Relaxed crystal structures

MnSi2B12 (Pnma), relaxed in r2SCAN:
{"group": "Pnma", "cell": {"a": 10.977, "b": 6.109, "c": 8.346}, "sites": [["Mn", "4c", 0.9287, 0.25, 0.1619], ["Si", "4c", 0.5838, 0.25, 0.1029], ["Si", "4c", 0.919, 0.25, 0.8709], ["B", "8d", 0.2869, 0.0911, 0.1658], ["B", "8d", 0.2083, 0.0922, 0.8321], ["B", "8d", 0.3277, 0.0174, 0.9683], ["B", "8d", 0.1696, 0.0143, 0.03], ["B", "4c", 0.3992, 0.25, 0.0545], ["B", "4c", 0.0972, 0.25, 0.9423], ["B", "4c", 0.3473, 0.25, 0.8491], ["B", "4c", 0.1456, 0.25, 0.1518]]}

Mn2AlSi3B24 (Pmn21), relaxed in r2SCAN:
{"group": "Pmn2_1", "cell": {"a": 6.078, "b": 11.135, "c": 8.397}, "sites": [["Mn", "2a", 0, 0.6766, 0.1619], ["Mn", "2a", 0, 0.1742, 0.3348], ["Al", "2a", 0, 0.3273, 0.1031], ["Si", "2a", 0, 0.8336, 0.3939], ["Si", "2a", 0, 0.6704, 0.8711], ["Si", "2a", 0, 0.1694, 0.6293], ["B", "4b", 0.1592, 0.0333, 0.1629], ["B", "4b", 0.1557, 0.5308, 0.3326], ["B", "4b", 0.1589, 0.9585, 0.8295], ["B", "4b", 0.1591, 0.46, 0.6704], ["B", "4b", 0.2335, 0.0751, 0.9665], ["B", "4b", 0.227, 0.5703, 0.5259], ["B", "4b", 0.2371, 0.918, 0.0271], ["B", "4b", 0.2336, 0.4178, 0.4741], ["B", "2a", 0, 0.1414, 0.0546], ["B", "2a", 0, 0.6473, 0.4428], ["B", "2a", 0, 0.8472, 0.9388], ["B", "2a", 0, 0.3466, 0.566], ["B", "2a", 0, 0.0949, 0.8479], ["B", "2a", 0, 0.5984, 0.6505], ["B", "2a", 0, 0.8933, 0.148], ["B", "2a", 0, 0.3873, 0.3563]]}

LiMnSi2B12 (Pnma), relaxed in r2SCAN:
{"group": "Pnma", "cell": {"a": 10.961, "b": 6.116, "c": 8.442}, "sites": [["Mn", "4c", 0.9224, 0.25, 0.1653], ["Li", "4c", 0.5744, 0.25, 0.8405], ["Si", "4c", 0.5844, 0.25, 0.1217], ["Si", "4c", 0.9165, 0.25, 0.8759], ["B", "8d", 0.2886, 0.0849, 0.1622], ["B", "8d", 0.2105, 0.0898, 0.8323], ["B", "8d", 0.3298, 0.0157, 0.965], ["B", "8d", 0.1699, 0.0135, 0.0289], ["B", "4c", 0.4015, 0.25, 0.0566], ["B", "4c", 0.0972, 0.25, 0.94], ["B", "4c", 0.351, 0.25, 0.8492], ["B", "4c", 0.1456, 0.25, 0.1452]]}

Mn3Si8B48 (Pm), relaxed in r2SCAN:
{"group": "Pm", "cell": {"a": 10.976, "b": 6.048, "c": 8.347, "beta": 89.99}, "sites": [["Mn", "1a", 0.9225, 0, 0.1573], ["Mn", "1a", 0.4268, 0, 0.3443], ["Mn", "1b", 0.0728, 0.5, 0.8403], ["Si", "1a", 0.5834, 0, 0.1061], ["Si", "1a", 0.0829, 0, 0.394], ["Si", "1b", 0.4216, 0.5, 0.8845], ["Si", "1b", 0.9161, 0.5, 0.6052], ["Si", "1a", 0.9191, 0, 0.8684], ["Si", "1a", 0.4225, 0, 0.6326], ["Si", "1b", 0.0795, 0.5, 0.1308], ["Si", "1b", 0.5818, 0.5, 0.3829], ["B", "2c", 0.2871, 0.1595, 0.1658], ["B", "2c", 0.7875, 0.1591, 0.3343], ["B", "2c", 0.7102, 0.3433, 0.8304], ["B", "2c", 0.2124, 0.3424, 0.6651], ["B", "2c", 0.208, 0.1581, 0.8312], ["B", "2c", 0.7088, 0.1585, 0.6705], ["B", "2c", 0.7911, 0.3439, 0.1693], ["B", "2c", 0.2919, 0.344, 0.3315], ["B", "2c", 0.3273, 0.2359, 0.9689], ["B", "2c", 0.8262, 0.2325, 0.5308], ["B", "2c", 0.6723, 0.2697, 0.0303], ["B", "2c", 0.1729, 0.2674, 0.4687], ["B", "2c", 0.1706, 0.2364, 0.0285], ["B", "2c", 0.6719, 0.2359, 0.4724], ["B", "2c", 0.8279, 0.2649, 0.9719], ["B", "2c", 0.3302, 0.2655, 0.5288], ["B", "1a", 0.3995, 0, 0.0554], ["B", "1a", 0.9001, 0, 0.4446], ["B", "1b", 0.5997, 0.5, 0.9423], ["B", "1b", 0.0995, 0.5, 0.5542], ["B", "1a", 0.0963, 0, 0.9419], ["B", "1a", 0.5984, 0, 0.5587], ["B", "1b", 0.9026, 0.5, 0.0588], ["B", "1b", 0.4044, 0.5, 0.4421], ["B", "1a", 0.3481, 0, 0.8495], ["B", "1a", 0.8479, 0, 0.6502], ["B", "1b", 0.6485, 0.5, 0.1549], ["B", "1b", 0.1515, 0.5, 0.349], ["B", "1a", 0.1438, 0, 0.1514], ["B", "1a", 0.6457, 0, 0.3483], ["B", "1b", 0.8548, 0.5, 0.8485], ["B", "1b", 0.3569, 0.5, 0.6535]]}

FeSi2B12 (Pnma), relaxed in r2SCAN:
{"group": "Pnma", "cell": {"a": 10.907, "b": 6.116, "c": 8.304}, "sites": [["Fe", "4c", 0.9299, 0.25, 0.1604], ["Si", "4c", 0.5838, 0.25, 0.1027], ["Si", "4c", 0.9189, 0.25, 0.872], ["B", "8d", 0.2877, 0.0927, 0.1679], ["B", "8d", 0.2071, 0.0918, 0.8331], ["B", "8d", 0.328, 0.0178, 0.9693], ["B", "8d", 0.1696, 0.0143, 0.0304], ["B", "4c", 0.3993, 0.25, 0.0562], ["B", "4c", 0.0967, 0.25, 0.9453], ["B", "4c", 0.3473, 0.25, 0.8494], ["B", "4c", 0.144, 0.25, 0.1526]]}

TiMn3Si8B48 (P1), relaxed in r2SCAN:
{"group": "P1", "cell": {"a": 6.107, "b": 8.353, "c": 10.978, "alpha": 90.27, "beta": 90.15, "gamma": 90.03}, "sites": [["Ti", "1a", 0, 0, 0], ["Mn", "1a", 0.4614, 0.4935, 0.638], ["Mn", "1a", 0.4663, 0.3155, 0.1357], ["Mn", "1a", 0.9611, 0.8158, 0.4948], ["Si", "1a", 0.4595, 0.0225, 0.1461], ["Si", "1a", 0.4603, 0.2577, 0.4822], ["Si", "1a", 0.46, 0.7841, 0.6472], ["Si", "1a", 0.4612, 0.5526, 0.982], ["Si", "1a", 0.9529, 0.289, 0.9848], ["Si", "1a", 0.9591, 0.052, 0.6496], ["Si", "1a", 0.9586, 0.755, 0.1505], ["Si", "1a", 0.9606, 0.5248, 0.4849], ["B", "1a", 0.1183, 0.3202, 0.2737], ["B", "1a", 0.118, 0.4881, 0.7743], ["B", "1a", 0.1183, 0.9876, 0.3534], ["B", "1a", 0.1188, 0.821, 0.8523], ["B", "1a", 0.1927, 0.1855, 0.3936], ["B", "1a", 0.1953, 0.122, 0.2351], ["B", "1a", 0.1951, 0.6246, 0.893], ["B", "1a", 0.1957, 0.6863, 0.7354], ["B", "1a", 0.2242, 0.1875, 0.8942], ["B", "1a", 0.2245, 0.6231, 0.3965], ["B", "1a", 0.2265, 0.6838, 0.2386], ["B", "1a", 0.2276, 0.1242, 0.737], ["B", "1a", 0.3002, 0.3217, 0.7783], ["B", "1a", 0.3011, 0.4868, 0.2786], ["B", "1a", 0.302, 0.821, 0.3577], ["B", "1a", 0.3046, 0.9895, 0.8563], ["B", "1a", 0.4589, 0.0982, 0.9685], ["B", "1a", 0.4588, 0.3081, 0.9203], ["B", "1a", 0.4591, 0.5985, 0.1667], ["B", "1a", 0.459, 0.8033, 0.2189], ["B", "1a", 0.4604, 0.2104, 0.6663], ["B", "1a", 0.4604, 0.5017, 0.4203], ["B", "1a", 0.4604, 0.7113, 0.4691], ["B", "1a", 0.4611, 0.0044, 0.7185], ["B", "1a", 0.6172, 0.8213, 0.3581], ["B", "1a", 0.6182, 0.4875, 0.279], ["B", "1a", 0.6192, 0.3215, 0.7792], ["B", "1a", 0.6203, 0.9885, 0.8582], ["B", "1a", 0.6917, 0.6845, 0.2386], ["B", "1a", 0.6927, 0.1242, 0.7386], ["B", "1a", 0.695, 0.1865, 0.8972], ["B", "1a", 0.6959, 0.6234, 0.3965], ["B", "1a", 0.7233, 0.1216, 0.2357], ["B", "1a", 0.7242, 0.6862, 0.7366], ["B", "1a", 0.7269, 0.1857, 0.3938], ["B", "1a", 0.7283, 0.6247, 0.8939], ["B", "1a", 0.7994, 0.9879, 0.3539], ["B", "1a", 0.8012, 0.3205, 0.2735], ["B", "1a", 0.8024, 0.8238, 0.855], ["B", "1a", 0.8026, 0.4882, 0.7745], ["B", "1a", 0.9582, 0.2094, 0.1633], ["B", "1a", 0.9585, 0.9993, 0.2136], ["B", "1a", 0.9591, 0.5973, 0.6631], ["B", "1a", 0.9592, 0.807, 0.7109], ["B", "1a", 0.9598, 0.1001, 0.4652], ["B", "1a", 0.9601, 0.3048, 0.4127], ["B", "1a", 0.9619, 0.5078, 0.9142], ["B", "1a", 0.962, 0.7125, 0.9654]]}

ZrMn3Si8B48 (Pm), relaxed in r2SCAN:
{"group": "Pm", "cell": {"a": 11.006, "b": 6.09, "c": 8.386, "beta": 90.23}, "sites": [["Mn", "1a", 0.9279, 0, 0.1629], ["Mn", "1a", 0.4282, 0, 0.3409], ["Mn", "1b", 0.0728, 0.5, 0.8397], ["Zr", "1b", 0.5702, 0.5, 0.6511], ["Si", "1a", 0.583, 0, 0.1039], ["Si", "1a", 0.083, 0, 0.3957], ["Si", "1b", 0.4139, 0.5, 0.9016], ["Si", "1b", 0.9172, 0.5, 0.6038], ["Si", "1a", 0.9196, 0, 0.8701], ["Si", "1a", 0.4209, 0, 0.6336], ["Si", "1b", 0.0807, 0.5, 0.1303], ["Si", "1b", 0.5786, 0.5, 0.354], ["B", "2c", 0.2863, 0.1585, 0.1671], ["B", "2c", 0.7884, 0.1613, 0.3325], ["B", "2c", 0.7153, 0.3387, 0.8352], ["B", "2c", 0.2122, 0.3394, 0.666], ["B", "2c", 0.2084, 0.1578, 0.8334], ["B", "2c", 0.7092, 0.1579, 0.6642], ["B", "2c", 0.7922, 0.3424, 0.1665], ["B", "2c", 0.2908, 0.3406, 0.3333], ["B", "2c", 0.3268, 0.2322, 0.9708], ["B", "2c", 0.8287, 0.2334, 0.53], ["B", "2c", 0.6737, 0.2642, 0.0301], ["B", "2c", 0.1715, 0.2664, 0.4687], ["B", "2c", 0.1692, 0.236, 0.031], ["B", "2c", 0.6711, 0.237, 0.465], ["B", "2c", 0.8314, 0.2629, 0.9685], ["B", "2c", 0.3303, 0.2625, 0.5312], ["B", "1a", 0.3988, 0, 0.0568], ["B", "1a", 0.8999, 0, 0.4424], ["B", "1b", 0.6023, 0.5, 0.9422], ["B", "1b", 0.1007, 0.5, 0.5546], ["B", "1a", 0.0971, 0, 0.9424], ["B", "1a", 0.5967, 0, 0.5568], ["B", "1b", 0.9034, 0.5, 0.0576], ["B", "1b", 0.4006, 0.5, 0.4418], ["B", "1a", 0.3473, 0, 0.8516], ["B", "1a", 0.848, 0, 0.6498], ["B", "1b", 0.6535, 0.5, 0.1431], ["B", "1b", 0.1524, 0.5, 0.35], ["B", "1a", 0.1448, 0, 0.1517], ["B", "1a", 0.6451, 0, 0.3463], ["B", "1b", 0.8563, 0.5, 0.8484], ["B", "1b", 0.3501, 0.5, 0.6536]]}

LiMn2Si4B24 (P1), relaxed in r2SCAN:
{"group": "P1", "cell": {"a": 6.145, "b": 6.296, "c": 8.368, "alpha": 89.28, "beta": 89.93, "gamma": 60.87}, "sites": [["Li", "1a", 0, 0, 0], ["Mn", "1a", 0.2647, 0.2182, 0.6769], ["Mn", "1a", 0.492, 0.0217, 0.1711], ["Si", "1a", 0.0145, 0.9738, 0.7125], ["Si", "1a", 0.3551, 0.3126, 0.9455], ["Si", "1a", 0.5268, 0.9598, 0.4537], ["Si", "1a", 0.8523, 0.3054, 0.2324], ["B", "1a", 0.0312, 0.4797, 0.309], ["B", "1a", 0.038, 0.9386, 0.2821], ["B", "1a", 0.0706, 0.5571, 0.5064], ["B", "1a", 0.0891, 0.8361, 0.4889], ["B", "1a", 0.2869, 0.434, 0.1901], ["B", "1a", 0.3065, 0.7133, 0.1719], ["B", "1a", 0.3366, 0.3329, 0.3978], ["B", "1a", 0.344, 0.7898, 0.3685], ["B", "1a", 0.3732, 0.7966, 0.8041], ["B", "1a", 0.3867, 0.554, 0.5092], ["B", "1a", 0.4908, 0.7183, 0.0058], ["B", "1a", 0.4999, 0.4759, 0.3106], ["B", "1a", 0.5337, 0.9476, 0.8906], ["B", "1a", 0.5346, 0.4835, 0.8716], ["B", "1a", 0.5692, 0.5552, 0.6708], ["B", "1a", 0.5896, 0.8308, 0.6843], ["B", "1a", 0.7884, 0.4363, 0.9951], ["B", "1a", 0.805, 0.7186, 0.006], ["B", "1a", 0.8357, 0.3364, 0.7834], ["B", "1a", 0.8396, 0.7977, 0.8059], ["B", "1a", 0.8777, 0.562, 0.6706], ["B", "1a", 0.8783, 0.7925, 0.3689], ["B", "1a", 0.9919, 0.7154, 0.172], ["B", "1a", 0.9936, 0.4862, 0.8718]]}

LiScMn3Si8B48 (Pm), relaxed in r2SCAN:
{"group": "Pm", "cell": {"a": 10.985, "b": 6.097, "c": 8.402, "beta": 90.34}, "sites": [["Mn", "1a", 0.9242, 0, 0.1624], ["Mn", "1a", 0.4287, 0, 0.337], ["Mn", "1b", 0.0713, 0.5, 0.8389], ["Sc", "1b", 0.5713, 0.5, 0.6517], ["Li", "1a", 0.0744, 0, 0.6606], ["Si", "1a", 0.5835, 0, 0.1032], ["Si", "1a", 0.0845, 0, 0.381], ["Si", "1b", 0.4144, 0.5, 0.8976], ["Si", "1b", 0.9169, 0.5, 0.6047], ["Si", "1a", 0.9159, 0, 0.8748], ["Si", "1a", 0.4196, 0, 0.6315], ["Si", "1b", 0.0809, 0.5, 0.1298], ["Si", "1b", 0.58, 0.5, 0.3595], ["B", "2c", 0.2881, 0.1614, 0.1661], ["B", "2c", 0.7879, 0.1622, 0.3334], ["B", "2c", 0.7143, 0.339, 0.835], ["B", "2c", 0.2113, 0.3385, 0.6651], ["B", "2c", 0.2095, 0.1596, 0.835], ["B", "2c", 0.7097, 0.1587, 0.6651], ["B", "2c", 0.7915, 0.3431, 0.167], ["B", "2c", 0.2918, 0.3416, 0.3332], ["B", "2c", 0.328, 0.2328, 0.9697], ["B", "2c", 0.8286, 0.2335, 0.5307], ["B", "2c", 0.6726, 0.2656, 0.0302], ["B", "2c", 0.1717, 0.266, 0.4671], ["B", "2c", 0.1698, 0.2376, 0.0316], ["B", "2c", 0.6705, 0.2359, 0.4659], ["B", "2c", 0.8306, 0.2648, 0.9695], ["B", "2c", 0.3309, 0.2636, 0.5322], ["B", "1a", 0.3997, 0, 0.0572], ["B", "1a", 0.9006, 0, 0.4416], ["B", "1b", 0.6016, 0.5, 0.941], ["B", "1b", 0.0998, 0.5, 0.5549], ["B", "1a", 0.0966, 0, 0.9424], ["B", "1a", 0.597, 0, 0.5576], ["B", "1b", 0.9033, 0.5, 0.0586], ["B", "1b", 0.4021, 0.5, 0.4431], ["B", "1a", 0.3486, 0, 0.8512], ["B", "1a", 0.8479, 0, 0.6499], ["B", "1b", 0.6521, 0.5, 0.1448], ["B", "1b", 0.1521, 0.5, 0.3493], ["B", "1a", 0.1463, 0, 0.1483], ["B", "1a", 0.6453, 0, 0.3463], ["B", "1b", 0.8558, 0.5, 0.8485], ["B", "1b", 0.3506, 0.5, 0.6541]]}

LiMgMn3Si8B48 (Pm), relaxed in r2SCAN:
{"group": "Pm", "cell": {"a": 10.982, "b": 6.11, "c": 8.384, "beta": 90.18}, "sites": [["Mn", "1a", 0.925, 0, 0.1624], ["Mn", "1a", 0.4288, 0, 0.3367], ["Mn", "1b", 0.0709, 0.5, 0.8391], ["Mg", "1b", 0.5715, 0.5, 0.6586], ["Li", "1a", 0.0753, 0, 0.6608], ["Si", "1a", 0.5841, 0, 0.1035], ["Si", "1a", 0.0849, 0, 0.3819], ["Si", "1b", 0.4157, 0.5, 0.8969], ["Si", "1b", 0.916, 0.5, 0.6042], ["Si", "1a", 0.9153, 0, 0.8749], ["Si", "1a", 0.419, 0, 0.6292], ["Si", "1b", 0.0809, 0.5, 0.1294], ["Si", "1b", 0.581, 0.5, 0.368], ["B", "2c", 0.2881, 0.1613, 0.1656], ["B", "2c", 0.7874, 0.1603, 0.3344], ["B", "2c", 0.7134, 0.3407, 0.8348], ["B", "2c", 0.2118, 0.3395, 0.665], ["B", "2c", 0.2097, 0.1596, 0.8345], ["B", "2c", 0.709, 0.1588, 0.6671], ["B", "2c", 0.7916, 0.343, 0.1679], ["B", "2c", 0.2915, 0.3426, 0.3326], ["B", "2c", 0.3284, 0.233, 0.9687], ["B", "2c", 0.8277, 0.2334, 0.5315], ["B", "2c", 0.6721, 0.2672, 0.0313], ["B", "2c", 0.1719, 0.2666, 0.4673], ["B", "2c", 0.1699, 0.2374, 0.0311], ["B", "2c", 0.6697, 0.2358, 0.4677], ["B", "2c", 0.83, 0.2657, 0.9704], ["B", "2c", 0.3307, 0.2644, 0.5313], ["B", "1a", 0.3999, 0, 0.0561], ["B", "1a", 0.9, 0, 0.4443], ["B", "1b", 0.6007, 0.5, 0.9448], ["B", "1b", 0.0994, 0.5, 0.555], ["B", "1a", 0.0967, 0, 0.9423], ["B", "1a", 0.5975, 0, 0.5574], ["B", "1b", 0.9032, 0.5, 0.0579], ["B", "1b", 0.4028, 0.5, 0.4424], ["B", "1a", 0.3487, 0, 0.85], ["B", "1a", 0.8474, 0, 0.6501], ["B", "1b", 0.6525, 0.5, 0.1494], ["B", "1b", 0.1517, 0.5, 0.3491], ["B", "1a", 0.1467, 0, 0.1485], ["B", "1a", 0.6463, 0, 0.3476], ["B", "1b", 0.8545, 0.5, 0.8485], ["B", "1b", 0.3527, 0.5, 0.6534]]}
